Relaxed surfaces of Al2IrLi (Fm-3m)

Miller indices refer to the conventional cell with roughly a = 6.0 Å. A slab's termination, or an adsorbate's site, needn't be the most stable one. Unless it was free, the lattice is the bulk crystal's, which may come from another functional.

A (111) slab (6 Al, 3 Ir and 3 Li atoms), relaxed in RPBE with the first 4 atoms held:
12
Lattice="4.2988 0 0 -2.1494 3.7229 0 0 0 23.9724" pbc="T T F"
Li 2.149 1.241 10.67
Al 0 0 11.547
Ir 0 2.482 12.425
Al 2.149 1.241 13.302
Li 0 2.482 7.067
Al 2.149 1.241 8.189
Ir 0 0 8.906
Al 0 2.482 9.786
Li 0 0 14.119
Al 0 2.482 15.205
Ir 2.149 1.241 15.828
Al 0 0 16.659

A (111) slab with CO added as an adsorbate (18 Al, 1 C, 9 Ir, 9 Li and 1 O atoms), relaxed in RPBE with the first 24 atoms held:
38
Lattice="0 7.4457 0 -6.4482 3.7229 0 0 0 23.9724" pbc="T T F"
Li -4.299 2.482 5.817
Li 0 2.482 5.817
Li -2.149 6.205 5.817
Al -2.149 1.241 6.939
Al -4.299 4.964 6.939
Al 0 4.964 6.939
Ir 0 0 7.656
Ir -2.149 3.723 7.656
Ir -4.299 7.446 7.656
Al -4.299 2.482 8.536
Al 0 2.482 8.536
Al -2.149 6.205 8.536
Li -2.149 1.241 9.42
Li -4.299 4.964 9.42
Li 0 4.964 9.42
Al 0 0 10.297
Al -2.149 3.723 10.297
Al -4.299 7.446 10.297
Ir -4.299 2.482 11.175
Ir 0 2.482 11.175
Ir -2.149 6.205 11.175
Al -2.149 1.241 12.052
Al -4.299 4.964 12.052
Al 0 4.964 12.052
Li -2.131 3.712 12.859
Li -0.018 7.435 12.86
Li -4.299 7.467 12.859
Al -4.299 2.536 13.925
Al -6.401 6.177 13.925
Al -2.197 6.178 13.925
Ir -2.15 1.241 14.551
Ir 0 4.964 14.551
Ir -4.299 4.964 14.964
Al -2.047 3.664 15.382
Al -0.102 7.387 15.382
Al -4.299 7.564 15.382
C -4.297 4.965 16.857
O -4.297 4.965 18.029

A (111) slab with CO added as an adsorbate (18 Al, 1 C, 9 Ir, 9 Li and 1 O atoms), relaxed in RPBE with the first 24 atoms held:
38
Lattice="0 7.4457 0 -6.4482 3.7229 0 0 0 23.9724" pbc="T T F"
Al 0 0 6.063
Al -2.149 3.723 6.063
Al -4.299 7.446 6.063
Ir -2.149 1.241 6.895
Ir -4.299 4.964 6.895
Ir 0 4.964 6.895
Al -4.299 2.482 7.517
Al 0 2.482 7.517
Al -2.149 6.205 7.517
Li 0 0 8.603
Li -2.149 3.723 8.603
Li -4.299 7.446 8.603
Al -2.149 1.241 9.42
Al -4.299 4.964 9.42
Al 0 4.964 9.42
Ir -4.299 2.482 10.297
Ir 0 2.482 10.297
Ir -2.149 6.205 10.297
Al 0 0 11.175
Al -2.149 3.723 11.175
Al -4.299 7.446 11.175
Li -2.149 1.241 12.052
Li -4.299 4.964 12.052
Li 0 4.964 12.052
Al -4.318 2.493 12.943
Al 0 2.46 12.945
Al -2.13 6.216 12.943
Ir -2.15 3.723 13.826
Ir -4.298 7.446 13.826
Ir 0 7.445 14.296
Al -2.232 1.288 14.501
Al 0 4.868 14.501
Al -4.217 5.011 14.501
Li -4.262 2.46 15.689
Li 0 2.524 15.693
Li -2.186 6.183 15.689
C 0 0.005 16.157
O 0 0.006 17.356

A (111) slab (18 Al, 9 Ir and 9 Li atoms), relaxed in RPBE with the first 24 atoms held:
36
Lattice="0 7.4457 0 -6.4482 3.7229 0 0 0 23.9724" pbc="T T F"
Li -4.299 2.482 5.817
Li 0 2.482 5.817
Li -2.149 6.205 5.817
Al -2.149 1.241 6.939
Al -4.299 4.964 6.939
Al 0 4.964 6.939
Ir 0 0 7.656
Ir -2.149 3.723 7.656
Ir -4.299 7.446 7.656
Al -4.299 2.482 8.536
Al 0 2.482 8.536
Al -2.149 6.205 8.536
Li -2.149 1.241 9.42
Li -4.299 4.964 9.42
Li 0 4.964 9.42
Al 0 0 10.297
Al -2.149 3.723 10.297
Al -4.299 7.446 10.297
Ir -4.299 2.482 11.175
Ir 0 2.482 11.175
Ir -2.149 6.205 11.175
Al -2.149 1.241 12.052
Al -4.299 4.964 12.052
Al 0 4.964 12.052
Li 0 0 12.871
Li -2.149 3.723 12.87
Li -4.299 7.446 12.87
Al -4.299 2.482 13.978
Al 0 2.482 13.978
Al -2.15 6.205 13.978
Ir -2.15 1.241 14.571
Ir -4.299 4.964 14.57
Ir 0 4.964 14.571
Al 0 0 15.403
Al -2.149 3.723 15.403
Al -4.299 7.446 15.403
